Relaxed structures from a DFT study of Al on Zn's site at the I1 stacking fault on (0001) in ZnO (P63mc)

They can include metastable forms and reference structures, such as a clean host or a free molecule. Learned potentials proposed many of the starting structures, and made any amorphous part.

A guest at one site (AlO108Zn107, charge +1), relaxed in r2SCAN:
216
Lattice="9.7068 -5.6042 0 0 11.2085 0 -1.6178 0.934 23.4646" pbc="T T T"
Zn 8.088 -2.802 -0.001
Zn -0.001 -0.001 0
Zn 3.235 -0.001 0
Zn 6.472 -0.001 0.001
Zn 9.706 0 -0.001
Zn 1.617 2.802 0.002
Zn 4.853 2.802 0
Zn 8.089 2.802 -0.002
Zn 3.235 5.604 0
Zn 6.471 5.604 0
Zn 1.618 8.406 0
Zn 4.853 8.405 -0.002
O 4.853 -2.803 1.981
O 8.089 -2.802 1.981
O 0 0 1.982
O 3.234 0 1.983
O 6.471 -0.001 1.985
O 1.617 2.802 1.986
O 4.852 2.802 1.983
O 8.088 2.802 1.981
O -0.001 5.603 1.982
O 3.235 5.603 1.982
O 6.47 5.604 1.984
O 1.617 8.407 1.984
Zn 6.471 -3.736 2.6
Zn 1.617 -0.933 2.603
Zn 4.852 -0.935 2.6
Zn 8.09 -0.935 2.604
Zn -0.002 1.867 2.602
Zn 3.236 1.867 2.602
Zn 6.47 1.869 2.6
Zn 1.617 4.671 2.602
Zn 4.852 4.67 2.603
Zn 8.089 4.67 2.6
Zn -0.001 7.471 2.6
Zn 3.235 7.471 2.6
O 6.473 -3.734 4.588
O 1.617 -0.931 4.593
O 4.85 -0.933 4.588
O 8.091 -0.936 4.593
O -0.002 1.867 4.591
O 3.236 1.868 4.591
O 6.468 1.87 4.588
O 1.617 4.671 4.591
O 4.85 4.669 4.592
O 8.091 4.671 4.588
O -0.002 7.469 4.588
O 3.236 7.469 4.588
Zn 4.853 -2.802 5.198
Zn 8.088 -2.803 5.206
Zn -0.002 0 5.206
Zn 3.236 0 5.206
Zn 6.47 0 5.194
Zn 1.617 2.802 5.191
Zn 4.853 2.801 5.206
Zn 8.088 2.802 5.198
Zn 0 5.605 5.206
Zn 3.234 5.605 5.206
Zn 6.471 5.605 5.195
Zn 1.617 8.406 5.195
O 4.852 -2.802 7.188
O 8.097 -2.808 7.204
O -0.002 0.011 7.204
O 3.235 0.011 7.204
O 6.472 -0.001 7.183
O 1.617 2.802 7.189
O 4.844 2.796 7.204
O 8.088 2.802 7.188
O 0.009 5.6 7.204
O 3.225 5.599 7.204
O 6.468 5.603 7.182
O 1.617 8.409 7.183
Zn 4.857 -0.935 7.799
Zn 8.084 -0.932 7.798
Zn 0.004 1.871 7.793
Zn 3.23 1.871 7.793
Zn 6.474 1.864 7.799
Zn 1.617 4.665 7.793
Zn 4.856 4.672 7.798
Zn 8.083 4.669 7.799
Zn 0.001 7.477 7.799
Zn 3.233 7.477 7.799
Zn 6.467 7.469 7.799
Zn 1.617 10.27 7.798
O 6.491 -3.734 9.784
O 1.617 -0.924 9.782
O 4.841 -0.917 9.784
O 8.097 -0.939 9.782
O 6.45 1.87 9.784
O 0.147 1.953 9.84
O 3.087 1.953 9.84
O 1.617 4.499 9.84
O 4.844 4.666 9.782
O 8.1 4.687 9.784
O 0.008 7.454 9.785
O 3.226 7.454 9.784
Zn 4.853 -2.802 10.406
Zn 8.088 -2.796 10.417
Zn 0.004 -0.003 10.417
Zn 3.23 -0.003 10.417
Zn 6.475 -0.002 10.417
Al 1.617 2.802 10.413
Zn 4.853 2.809 10.417
Zn 8.088 2.802 10.406
Zn -0.006 5.602 10.417
Zn 3.24 5.601 10.417
Zn 6.466 5.602 10.417
Zn 1.617 8.412 10.417
O 1.617 2.801 12.208
O 4.853 -2.803 12.384
O 8.1 -2.812 12.386
O -0.003 0.014 12.386
O 3.238 0.014 12.386
O 6.481 -0.007 12.392
O 4.842 2.792 12.386
O 8.089 2.801 12.384
O 0.013 5.598 12.386
O 3.222 5.598 12.386
O 6.461 5.598 12.392
O 1.618 8.418 12.392
Zn 3.24 -1.864 13.031
Zn 6.473 -1.875 13.031
Zn 1.618 0.925 13.024
Zn 4.868 0.925 13.039
Zn 8.096 0.935 13.031
Zn -0.007 3.739 13.024
Zn 3.242 3.739 13.023
Zn 6.469 3.729 13.031
Zn 4.846 6.539 13.032
Zn 8.074 6.529 13.039
Zn 1.618 6.555 13.039
Zn -0.005 9.345 13.032
O 3.236 -1.864 14.999
O 6.475 -1.871 14.999
O 1.618 0.949 14.977
O 4.854 0.933 15.003
O 8.093 0.931 14.999
O 0.013 3.728 14.977
O 3.222 3.728 14.977
O 6.467 3.733 14.999
O 1.618 6.538 15.003
O 4.849 6.535 14.999
O 8.088 6.537 15.003
O 0 9.344 14.999
Zn 4.853 -2.803 15.643
Zn 8.093 -2.803 15.641
Zn 0.003 0.003 15.641
Zn 3.233 0.003 15.641
Zn 6.474 -0.002 15.644
Zn 4.849 2.802 15.641
Zn 8.089 2.801 15.643
Zn 0.002 5.6 15.641
Zn 3.234 5.6 15.641
Zn 6.469 5.602 15.644
Zn 1.618 8.409 15.644
Zn 1.618 2.801 15.662
O 4.853 -2.803 17.613
O 8.093 -2.801 17.609
O 0.003 0.002 17.61
O 3.232 0.002 17.61
O 6.471 -0.001 17.614
O 1.618 2.801 17.62
O 4.85 2.803 17.61
O 8.089 2.801 17.612
O 0.001 5.599 17.609
O 3.235 5.599 17.609
O 6.471 5.603 17.614
O 1.618 8.406 17.614
Zn 8.089 -4.671 18.25
Zn 3.236 -1.868 18.252
Zn 6.472 -1.87 18.251
Zn 1.618 0.931 18.261
Zn 4.853 0.934 18.25
Zn 8.09 0.933 18.251
Zn -0.002 3.736 18.261
Zn 3.237 3.736 18.261
Zn 6.47 3.734 18.251
Zn 1.618 6.537 18.25
Zn 4.852 6.537 18.251
Zn 0 9.341 18.251
O 8.089 -4.671 20.224
O 3.236 -1.868 20.225
O 6.472 -1.87 20.225
O 1.618 0.933 20.231
O 4.853 0.933 20.224
O 8.09 0.933 20.225
O 0 3.735 20.231
O 3.235 3.735 20.231
O 6.47 3.735 20.225
O 1.618 6.537 20.224
O 4.852 6.537 20.225
O 0 9.34 20.225
Zn 4.853 -2.803 20.858
Zn 8.088 -2.804 20.862
Zn 3.237 -0.001 20.862
Zn 6.471 -0.001 20.857
Zn 1.617 2.801 20.865
Zn 4.854 2.8 20.862
Zn 8.089 2.801 20.858
Zn 0 5.605 20.862
Zn 3.235 5.605 20.861
Zn 6.471 5.603 20.858
Zn 1.617 8.406 20.858
Zn -0.002 11.207 20.861
O 4.853 -2.803 22.837
O 8.089 -2.803 22.839
O 3.236 0 22.839
O 6.471 0 22.836
O 1.617 2.802 22.842
O 4.853 2.801 22.839
O 8.089 2.802 22.837
O 0 5.604 22.839
O 3.235 5.604 22.839
O 6.471 5.604 22.836
O 1.617 8.406 22.837
O -0.001 11.208 22.839

A guest at one site (AlO108Zn107, charge +1), relaxed in r2SCAN:
216
Lattice="9.7068 -5.6042 0 0 11.2085 0 -1.6178 0.934 23.4646" pbc="T T T"
Zn 8.089 -2.803 0
Zn -0.001 0.001 0.003
Zn 3.235 0 0.005
Zn 6.473 0.001 0.003
Zn 1.616 2.802 0.002
Zn 4.855 2.802 0.003
Zn 8.089 2.802 -0.001
Zn 0 5.604 -0.001
Zn 3.236 5.603 -0.001
Zn 6.471 5.604 -0.001
Zn 1.618 8.404 0.003
Zn 4.853 8.404 0.003
O 4.853 -2.803 1.98
O 8.089 -2.803 1.978
O 0 0 1.98
O 3.235 0 1.982
O 6.472 0 1.98
O 1.617 2.801 1.98
O 4.854 2.802 1.981
O 8.089 2.802 1.977
O 0 5.604 1.978
O 3.236 5.604 1.977
O 6.471 5.604 1.978
O 1.618 8.406 1.981
Zn 6.472 -3.737 2.605
Zn 1.617 -0.934 2.607
Zn 4.853 -0.935 2.605
Zn 8.089 -0.935 2.605
Zn 0 1.868 2.607
Zn 3.235 1.868 2.607
Zn 6.472 1.868 2.606
Zn 1.618 4.67 2.604
Zn 4.853 4.671 2.605
Zn 8.089 4.67 2.604
Zn -0.001 7.471 2.605
Zn 3.236 7.471 2.606
O 6.471 -3.736 4.588
O 1.618 -0.933 4.59
O 4.852 -0.933 4.588
O 8.089 -0.934 4.588
O 0.001 1.867 4.59
O 3.235 1.868 4.59
O 6.473 1.868 4.589
O 1.618 4.668 4.587
O 4.854 4.671 4.588
O 8.091 4.671 4.587
O 0 7.471 4.588
O 3.236 7.471 4.589
Zn 4.853 -2.801 5.206
Zn 8.089 -2.802 5.205
Zn 0 0 5.21
Zn 3.236 0 5.21
Zn 6.47 -0.001 5.206
Zn 1.618 2.802 5.21
Zn 4.854 2.802 5.205
Zn 8.09 2.804 5.207
Zn 0.001 5.603 5.206
Zn 3.235 5.602 5.207
Zn 6.473 5.604 5.206
Zn 1.618 8.406 5.205
O 4.852 -2.797 7.194
O 8.09 -2.803 7.192
O 0.001 0.001 7.199
O 3.235 0.001 7.199
O 6.466 -0.001 7.194
O 1.618 2.801 7.199
O 4.853 2.802 7.192
O 8.091 2.807 7.194
O 0.004 5.6 7.194
O 3.232 5.6 7.194
O 6.476 5.603 7.194
O 1.618 8.407 7.192
Zn 6.47 -3.736 7.8
Zn 4.851 -0.933 7.815
Zn 8.088 -0.933 7.8
Zn -0.002 1.869 7.806
Zn 3.238 1.869 7.806
Zn 6.473 1.869 7.8
Zn 1.618 4.667 7.816
Zn 4.855 4.671 7.8
Zn 8.091 4.671 7.816
Zn 0 7.47 7.8
Zn 3.236 7.47 7.8
Zn 1.618 10.272 7.806
O 6.466 -3.732 9.788
O 1.618 -0.935 9.804
O 4.836 -0.924 9.815
O 8.083 -0.931 9.788
O -0.001 1.869 9.804
O 3.237 1.869 9.804
O 6.477 1.872 9.788
O 1.618 4.65 9.816
O 4.86 4.673 9.788
O 8.107 4.681 9.816
O 0.001 7.466 9.788
O 3.235 7.466 9.788
Zn 8.078 -2.796 10.399
Zn 0.01 0.006 10.404
Zn 3.226 0.006 10.403
Zn 6.471 0.006 10.405
Zn 1.618 2.791 10.404
Zn 4.865 2.809 10.399
Zn 8.095 2.799 10.405
Zn -0.005 5.601 10.405
Zn 3.241 5.601 10.405
Zn 6.472 5.611 10.405
Zn 1.618 8.394 10.399
Zn 4.848 8.404 10.405
O 4.837 -2.786 12.396
O 8.093 -2.804 12.389
O 6.449 0.007 12.396
O 4.85 2.8 12.389
O 8.106 2.818 12.396
O 0.006 5.582 12.396
O 3.23 5.582 12.396
O 6.494 5.611 12.397
O 1.618 8.411 12.389
O 0.15 0.087 12.46
O 3.086 0.086 12.46
O 1.618 2.629 12.46
Zn 8.09 -4.659 13.031
Zn 6.471 -1.867 13.024
Al 1.618 0.934 13.043
Zn 4.853 0.946 13.031
Zn 8.089 0.934 13.018
Zn -0.009 3.73 13.031
Zn 3.245 3.73 13.031
Zn 6.472 3.737 13.024
Zn 1.618 6.538 13.024
Zn 4.854 6.538 13.018
Zn 0.011 9.336 13.031
Zn 3.226 9.336 13.031
O 1.618 0.934 14.833
O 8.1 -4.668 14.994
O 3.228 -1.859 14.994
O 6.469 -1.867 14.995
O 4.842 0.936 14.994
O 8.089 0.934 14.99
O 0.004 3.725 14.994
O 3.232 3.725 14.994
O 6.474 3.737 14.995
O 1.618 6.535 14.995
O 4.854 6.538 14.99
O 0.007 9.349 14.994
Zn 8.081 -2.797 15.644
Zn 3.244 -0.005 15.639
Zn 6.472 0.002 15.636
Zn 1.618 2.811 15.639
Zn 4.862 2.807 15.644
Zn 8.091 2.801 15.635
Zn -0.002 5.603 15.635
Zn 3.238 5.603 15.635
Zn 6.471 5.606 15.635
Zn 1.618 8.397 15.644
Zn 4.852 8.405 15.636
Zn -0.008 11.204 15.639
O 4.851 -2.8 17.604
O 8.09 -2.803 17.608
O 0.013 0.007 17.59
O 3.223 0.007 17.59
O 6.468 0.001 17.604
O 1.618 2.787 17.59
O 4.853 2.801 17.608
O 8.092 2.804 17.604
O 0.001 5.6 17.604
O 3.235 5.6 17.603
O 6.475 5.605 17.604
O 1.618 8.407 17.608
Zn 8.091 -4.671 18.248
Zn 3.235 -1.866 18.248
Zn 6.47 -1.868 18.249
Zn 4.852 0.933 18.248
Zn 8.089 0.934 18.247
Zn 0.002 3.735 18.248
Zn 3.234 3.734 18.248
Zn 6.473 3.737 18.249
Zn 1.618 6.536 18.249
Zn 4.854 6.538 18.247
Zn 0.001 9.342 18.248
Zn 1.618 0.934 18.273
O 8.092 -4.672 20.216
O 3.235 -1.865 20.217
O 6.471 -1.869 20.218
O 1.618 0.934 20.231
O 4.85 0.932 20.216
O 8.089 0.934 20.217
O 0.003 3.734 20.216
O 3.233 3.734 20.216
O 6.471 3.735 20.219
O 1.618 6.538 20.219
O 4.853 6.538 20.217
O 0 9.343 20.216
Zn 4.853 -2.803 20.857
Zn 8.089 -2.803 20.857
Zn 3.238 -0.002 20.867
Zn 6.471 0 20.857
Zn 1.618 2.805 20.867
Zn 4.853 2.801 20.857
Zn 8.089 2.802 20.857
Zn 0 5.603 20.857
Zn 3.236 5.603 20.857
Zn 6.471 5.604 20.857
Zn 1.618 8.406 20.857
Zn -0.003 11.206 20.867
O 4.853 -2.802 22.831
O 8.089 -2.803 22.83
O 0 -0.001 22.838
O 3.236 -0.001 22.838
O 6.471 0 22.831
O 1.618 2.802 22.838
O 4.853 2.802 22.831
O 8.09 2.802 22.831
O 0 5.603 22.831
O 3.236 5.603 22.831
O 6.472 5.604 22.831
O 1.618 8.406 22.831

A guest at one site (AlO108Zn107, charge +1), relaxed in r2SCAN:
216
Lattice="9.7068 -5.6042 0 0 11.2085 0 -1.6178 0.934 23.4646" pbc="T T T"
O 4.854 -2.799 1.981
O 8.091 -2.805 1.981
O 0.003 0.001 1.986
O 3.235 -0.001 1.985
O 6.469 0.001 1.986
O 1.617 2.802 1.985
O 4.854 2.802 1.985
O 8.087 2.799 1.981
O 0.003 5.603 1.981
O 3.236 5.601 1.986
O 6.468 5.603 1.981
O 1.617 8.409 1.981
Zn 6.471 -3.736 2.591
Zn 1.619 -0.934 2.6
Zn 4.852 -0.934 2.599
Zn 8.09 -0.935 2.587
Zn 0 1.869 2.6
Zn 3.235 1.868 2.586
Zn 6.471 1.869 2.599
Zn 1.617 4.669 2.599
Zn 4.854 4.669 2.6
Zn 8.088 4.669 2.587
Zn 0 7.472 2.591
Zn 3.236 7.473 2.587
O 6.471 -3.736 4.581
O 1.628 -0.929 4.597
O 4.843 -0.929 4.597
O 8.088 -0.934 4.575
O 0.01 1.874 4.597
O 3.236 1.868 4.585
O 6.462 1.874 4.597
O 1.617 4.659 4.597
O 4.854 4.659 4.597
O 8.09 4.67 4.575
O 0 7.472 4.581
O 3.236 7.471 4.575
Zn 8.086 -2.799 5.192
Zn 3.236 0.005 5.188
Zn 6.476 -0.003 5.189
Zn 1.622 2.799 5.188
Zn 4.849 2.799 5.188
Zn 8.092 2.805 5.192
Zn -0.004 5.605 5.192
Zn 3.236 5.61 5.189
Zn 6.476 5.605 5.192
Zn 1.619 8.402 5.192
Zn 4.852 8.402 5.192
Zn -0.005 11.205 5.189
O 4.846 -2.782 7.177
O 8.11 -2.806 7.177
O 0.004 0.002 7.173
O 6.466 0.002 7.173
O 3.235 0.17 7.236
O 1.765 2.717 7.236
O 4.705 2.717 7.236
O 8.067 2.798 7.177
O 0.014 5.587 7.177
O 3.235 5.599 7.173
O 6.457 5.587 7.177
O 1.625 8.427 7.177
Zn 6.471 -3.736 7.797
Zn 4.862 -0.93 7.809
Zn 8.088 -0.933 7.808
Zn -0.001 1.858 7.809
Al 3.235 1.868 7.811
Zn 6.472 1.858 7.809
Zn 1.626 4.676 7.809
Zn 4.845 4.676 7.809
Zn 8.09 4.671 7.808
Zn 0 7.472 7.797
Zn 3.235 7.471 7.808
Zn 1.608 10.279 7.809
O 3.236 1.868 9.604
O 6.471 -3.736 9.769
O 1.621 -0.923 9.772
O 4.85 -0.923 9.772
O 8.092 -0.936 9.778
O 0.011 1.866 9.772
O 6.46 1.866 9.772
O 1.625 4.662 9.772
O 4.846 4.662 9.772
O 8.086 4.669 9.778
O 0 7.472 9.769
O 3.236 7.476 9.778
Zn 4.856 -2.8 10.417
Zn 8.089 -2.805 10.417
Zn 3.236 -0.008 10.415
Zn 6.479 -0.004 10.426
Zn 1.61 2.807 10.415
Zn 4.861 2.807 10.415
Zn 8.089 2.799 10.417
Zn 0.003 5.606 10.417
Zn 3.236 5.613 10.426
Zn 6.468 5.606 10.417
Zn 1.615 8.408 10.417
Zn -0.008 11.204 10.426
O 4.854 -2.795 12.39
O 8.095 -2.806 12.39
O 3.236 0.017 12.37
O 6.474 -0.001 12.395
O 1.633 2.793 12.37
O 4.839 2.793 12.37
O 8.083 2.798 12.39
O 0.007 5.601 12.39
O 3.236 5.607 12.395
O 6.465 5.601 12.39
O 1.617 8.414 12.39
O -0.002 11.207 12.395
Zn 3.236 -1.859 13.029
Zn 6.478 -1.871 13.037
Zn 1.612 0.931 13.04
Zn 4.859 0.931 13.04
Zn 8.095 0.93 13.037
Zn 0.008 3.732 13.029
Zn 3.236 3.743 13.04
Zn 6.464 3.732 13.029
Zn 1.619 6.546 13.037
Zn 4.853 6.546 13.037
Zn 8.083 6.534 13.037
Zn -0.006 9.337 13.037
O 3.236 -1.863 14.999
O 6.473 -1.869 15.006
O 1.618 0.934 15.005
O 4.853 0.934 15.005
O 8.09 0.933 15.007
O 0.005 3.734 14.998
O 3.236 3.736 15.005
O 6.467 3.733 14.999
O 1.618 6.54 15.006
O 4.853 6.54 15.007
O 8.088 6.537 15.006
O -0.002 9.34 15.007
Zn 4.852 -2.799 15.644
Zn 8.092 -2.803 15.644
Zn 3.236 0.001 15.65
Zn 6.473 -0.001 15.646
Zn 1.619 2.802 15.649
Zn 4.853 2.802 15.649
Zn 8.086 2.802 15.644
Zn 0.002 5.602 15.644
Zn 3.236 5.606 15.646
Zn 6.469 5.602 15.644
Zn 1.619 8.409 15.644
Zn -0.001 11.208 15.646
O 4.853 -2.801 17.618
O 8.09 -2.802 17.618
O 0.001 0 17.619
O 3.236 0 17.621
O 6.471 0 17.619
O 1.618 2.802 17.621
O 4.853 2.802 17.621
O 8.088 2.802 17.618
O 0.001 5.603 17.618
O 3.236 5.604 17.619
O 6.471 5.603 17.618
O 1.619 8.407 17.617
Zn 8.088 -4.67 18.251
Zn 3.236 -1.868 18.254
Zn 6.472 -1.868 18.251
Zn 1.617 0.934 18.255
Zn 4.854 0.934 18.255
Zn 8.09 0.934 18.251
Zn 0 3.736 18.254
Zn 3.236 3.737 18.255
Zn 6.472 3.737 18.254
Zn 1.618 6.539 18.251
Zn 4.854 6.539 18.251
Zn 0 9.34 18.251
O 8.089 -4.67 20.23
O 3.235 -1.868 20.232
O 6.472 -1.868 20.23
O 1.618 0.934 20.233
O 4.854 0.934 20.232
O 8.089 0.934 20.23
O 0.001 3.736 20.232
O 3.235 3.736 20.233
O 6.471 3.736 20.232
O 1.618 6.539 20.23
O 4.854 6.538 20.23
O 0 9.34 20.23
Zn 4.854 -2.802 20.856
Zn 8.089 -2.803 20.856
Zn -0.001 0 20.856
Zn 3.236 0 20.858
Zn 6.472 0 20.858
Zn 1.618 2.802 20.86
Zn 4.853 2.802 20.858
Zn 8.089 2.802 20.856
Zn 0.001 5.604 20.856
Zn 3.235 5.605 20.856
Zn 6.471 5.605 20.858
Zn 1.617 8.406 20.858
O 4.854 -2.802 22.839
O 8.09 -2.803 22.84
O 0 0.001 22.84
O 3.236 0.001 22.841
O 6.471 0 22.842
O 1.618 2.802 22.844
O 4.853 2.802 22.841
O 8.089 2.802 22.839
O 0.001 5.604 22.84
O 3.235 5.604 22.84
O 6.472 5.605 22.842
O 1.618 8.405 22.842
Zn 3.236 -1.867 23.458
Zn 6.472 -1.869 23.458
Zn -1.617 0.935 23.461
Zn 1.618 0.933 23.46
Zn 4.853 0.934 23.462
Zn -0.001 3.737 23.46
Zn 3.237 3.737 23.46
Zn 6.471 3.735 23.458
Zn -1.616 6.538 23.458
Zn 1.618 6.537 23.461
Zn 4.852 6.538 23.458
Zn 0 9.341 23.458

A guest at one site (AlO108Zn107, charge +1), relaxed in r2SCAN:
216
Lattice="9.7068 -5.6042 0 0 11.2085 0 -1.6178 0.934 23.4646" pbc="T T T"
Zn 4.854 -2.802 -0.001
Zn 8.09 -2.803 -0.001
Zn 0.001 0 -0.002
Zn 3.236 -0.003 0.009
Zn 6.471 0 -0.002
Zn 1.616 2.803 0.009
Zn 4.856 2.803 0.009
Zn 8.089 2.801 -0.001
Zn 0.001 5.604 -0.001
Zn 3.236 5.603 -0.002
Zn 6.471 5.604 -0.002
Zn 1.618 8.406 -0.002
O 4.853 -2.802 1.973
O 8.089 -2.803 1.973
O 0 -0.001 1.972
O 3.235 -0.001 1.98
O 6.471 -0.001 1.972
O 1.617 2.801 1.979
O 4.853 2.801 1.98
O 8.088 2.801 1.973
O 0.001 5.603 1.973
O 3.235 5.603 1.972
O 6.471 5.603 1.972
O 1.618 8.406 1.972
Zn 6.471 -3.737 2.606
Zn 4.855 -0.936 2.609
Zn 8.089 -0.935 2.605
Zn -0.001 1.866 2.609
Zn 3.235 1.867 2.612
Zn 6.472 1.866 2.609
Zn 1.618 4.671 2.609
Zn 4.853 4.671 2.609
Zn 8.089 4.669 2.606
Zn 0 7.472 2.606
Zn 3.235 7.472 2.605
Zn 1.616 10.273 2.609
O 6.471 -3.737 4.584
O 4.854 -0.935 4.587
O 8.088 -0.935 4.584
O 0 1.867 4.587
O 3.235 1.868 4.589
O 6.471 1.867 4.587
O 1.617 4.669 4.587
O 4.853 4.67 4.587
O 8.089 4.67 4.584
O 0 7.471 4.584
O 3.235 7.471 4.584
O 1.617 10.273 4.587
Zn 8.088 -2.802 5.211
Zn 3.235 -0.001 5.212
Zn 6.471 -0.001 5.213
Zn 1.617 2.802 5.215
Zn 4.853 2.802 5.212
Zn 8.089 2.802 5.211
Zn -0.001 5.603 5.211
Zn 3.235 5.604 5.212
Zn 6.472 5.604 5.212
Zn 1.618 8.405 5.212
Zn 4.853 8.405 5.211
Zn -0.001 11.208 5.212
O 8.089 -2.803 7.194
O 0 0 7.194
O 3.235 0 7.195
O 6.471 -0.001 7.196
O 1.617 2.802 7.199
O 4.852 2.802 7.195
O 8.089 2.801 7.194
O 0 5.603 7.194
O 3.235 5.603 7.194
O 6.471 5.604 7.196
O 1.617 8.405 7.196
O 4.853 8.405 7.194
Zn 6.472 -3.736 7.813
Zn 1.617 -0.934 7.813
Zn 4.852 -0.935 7.813
Zn 8.089 -0.935 7.813
Zn -0.002 1.867 7.815
Zn 3.236 1.867 7.815
Zn 6.47 1.868 7.813
Zn 1.617 4.671 7.815
Zn 4.853 4.669 7.813
Zn 8.09 4.67 7.813
Zn -0.001 7.47 7.813
Zn 3.236 7.47 7.813
O 6.475 -3.733 9.8
O 1.618 -0.933 9.801
O 4.849 -0.933 9.801
O 8.09 -0.935 9.801
O -0.001 1.867 9.805
O 3.237 1.867 9.805
O 6.468 1.871 9.801
O 1.618 4.671 9.805
O 4.853 4.67 9.801
O 8.094 4.671 9.801
O -0.001 7.468 9.801
O 3.237 7.468 9.801
Zn 4.854 -2.802 10.412
Zn 8.09 -2.801 10.42
Zn 0.002 -0.001 10.42
Zn 3.234 -0.001 10.419
Zn 6.47 0 10.407
Zn 1.618 2.802 10.407
Zn 4.853 2.804 10.419
Zn 8.089 2.802 10.412
Zn -0.001 5.603 10.42
Zn 3.237 5.603 10.42
Zn 6.473 5.605 10.407
Zn 1.618 8.405 10.407
O 4.854 -2.802 12.407
O 8.099 -2.796 12.423
O 0.011 0.005 12.423
O 3.226 0.005 12.423
O 6.47 0.001 12.401
O 1.618 2.802 12.412
O 4.845 2.808 12.423
O 8.09 2.802 12.407
O 0 5.593 12.423
O 3.237 5.593 12.423
O 6.473 5.605 12.401
O 1.618 8.405 12.401
Zn 6.469 -1.864 13.019
Zn 1.619 0.939 13.016
Zn 4.858 0.932 13.017
Zn 8.085 0.935 13.019
Zn 0.005 3.733 13.016
Zn 3.232 3.733 13.016
Zn 6.475 3.74 13.018
Zn 1.619 6.543 13.017
Zn 4.859 6.539 13.019
Zn 8.086 6.536 13.017
Zn 0.002 9.336 13.019
Zn 3.235 9.336 13.019
O 8.095 -4.667 15
O 6.494 -1.871 15.004
O 3.229 -1.848 15.004
O 4.849 0.937 15
O 8.104 0.918 15.004
O 6.451 3.733 15.004
O 1.619 6.533 15
O 4.841 6.522 15.004
O 0.009 9.361 15.004
O 1.619 1.105 15.063
O 0.149 3.651 15.063
O 3.089 3.651 15.063
Zn 4.854 -2.802 15.623
Zn 8.089 -2.812 15.636
Zn -0.008 0.004 15.636
Zn 3.246 0.004 15.636
Zn 6.471 0.001 15.634
Al 1.619 2.802 15.638
Zn 4.855 2.793 15.636
Zn 8.09 2.802 15.623
Zn 0.009 5.61 15.636
Zn 3.229 5.61 15.636
Zn 6.474 5.605 15.634
Zn 1.619 8.405 15.634
O 1.619 2.802 17.43
O 4.855 -2.802 17.596
O 8.101 -2.803 17.6
O 0.006 0.011 17.6
O 3.233 0.011 17.6
O 6.475 -0.001 17.604
O 4.843 2.801 17.599
O 8.09 2.802 17.596
O 0.008 5.595 17.6
O 3.23 5.595 17.599
O 6.47 5.603 17.604
O 1.619 8.409 17.604
Zn 3.239 -1.867 18.242
Zn 6.472 -1.87 18.242
Zn 1.619 0.927 18.242
Zn 4.862 0.93 18.25
Zn 8.093 0.936 18.242
Zn -0.005 3.74 18.242
Zn 3.243 3.74 18.242
Zn 6.473 3.734 18.242
Zn 1.619 6.547 18.25
Zn 4.853 6.54 18.242
Zn 8.083 6.534 18.25
Zn -0.001 9.342 18.242
O 8.091 -4.67 20.214
O 3.236 -1.865 20.21
O 6.475 -1.87 20.21
O 1.619 0.949 20.194
O 4.853 0.935 20.214
O 8.093 0.932 20.21
O 0.014 3.728 20.194
O 3.223 3.728 20.194
O 6.469 3.735 20.21
O 1.619 6.537 20.214
O 4.851 6.536 20.21
O 0.001 9.344 20.21
Zn 4.854 -2.802 20.854
Zn 8.093 -2.801 20.854
Zn 0.003 0.002 20.854
Zn 3.234 0.002 20.854
Zn 6.473 -0.001 20.855
Zn 1.619 2.802 20.878
Zn 4.852 2.803 20.854
Zn 8.09 2.802 20.854
Zn 0.001 5.601 20.854
Zn 3.236 5.601 20.854
Zn 6.471 5.603 20.855
Zn 1.619 8.407 20.855
O 4.854 -2.802 22.824
O 8.093 -2.801 22.822
O 0.004 0.002 22.822
O 3.233 0.002 22.822
O 6.471 0 22.825
O 1.618 2.802 22.836
O 4.851 2.803 22.822
O 8.09 2.802 22.824
O 0.001 5.6 22.822
O 3.236 5.6 22.822
O 6.472 5.604 22.825
O 1.618 8.405 22.825
